Na2InH5 (P4/mmm)

Na2InH5 was modelled from K2AlH5 (P4/mmm; itself a constructed crystal) by replacing Al by In, then replacing K by Na.

Structure relaxed by PBEsol in the program VASP. Relaxed separately: the hybrid HSE06 (VASP), the machine-learned potential PET-OMAD-S and r2SCAN (GPAW).

Computing times, on virtual CPUs of a shared Intel Xeon server
Method | k-points | One run
PBEsol (VASP) | 4×4×6 | not given
r2SCAN (GPAW) | 4×4×6 | 66 s on 2 CPUs
HSE06 (VASP) | 3×3×4 | not given
RPA@r2SCAN (VASP) | n/a | not given
PET-OMAD-S | n/a | under 1 s on 1 CPU
One run is the wall time to compute the 8-atom cell from scratch, at fixed geometry with those k-points, plus any analysis of its bands, orbitals and charges, which differs between methods. Semilocal runs correct the energies, forces and stresses of HSE06 (VASP) for a coarse k-mesh, and a single run's time leaves them out. The RPA's time for a cell covers about twenty starts of its program, on the primitive cell and several k-meshes, which count as one run.

A machine-learned potential finds that this structure, once disturbed, distorts and gains at least 60 meV per atom. The HSE06 k-mesh is coarse, which can put its gap about 0.05 eV off.

Property | PBEsol | HSE06 | PET-OMAD-S | r2SCAN
Band gap (eV) | 0.30 | 1.49 | n/a | 0.97
Formation energy (eV/atom) | 0.087 | 0.090 | 0.078 | 0.037
Volume per atom (Å³) | 14.42 | 14.84 | 14.42 | 14.60
Harmonic-mean electron mass (m_e) | 0.372 | 0.381 | n/a | 0.386
Harmonic-mean hole mass (m_e) | 0.68 | 0.71 | n/a | 0.72
Highest TO phonon at Γ (cm⁻¹) | 1716 | n/a | 1650 | 1769

In PBEsol the gap is indirect; the valence edge is mainly H s; the conduction edge is mainly In s. The hybrid revM06 in the program VASP has no result, as it failed a test of convergence.

At 0 K, PBEsol finds it unstable against strain. In PBEsol it is unstable against its elements. The RPA's numerical error is about 5 meV per atom in a crystal with a clear gap and 15 in one without, or at times three times that, so it doesn't resolve smaller differences. In RPA@r2SCAN (VASP), at the PBEsol geometry and so with some strain energy, this crystal's formation energy from the elements is 0.082 eV/atom.

data_Na2InH5
_symmetry_space_group_name_H-M 'P4/mmm'
_symmetry_Int_Tables_number 123
_cell_length_a 5.569
_cell_length_b 5.569
_cell_length_c 3.721
_cell_angle_alpha 90
_cell_angle_beta 90
_cell_angle_gamma 90
loop_
_atom_site_label
_atom_site_fract_x
_atom_site_fract_y
_atom_site_fract_z
H1 0 0 0.5
H2 0.2458 0.2458 0
In1 0 0 0
Na1 0 0.5 0.5

In has 6 H at 1.86 to 1.94 Å.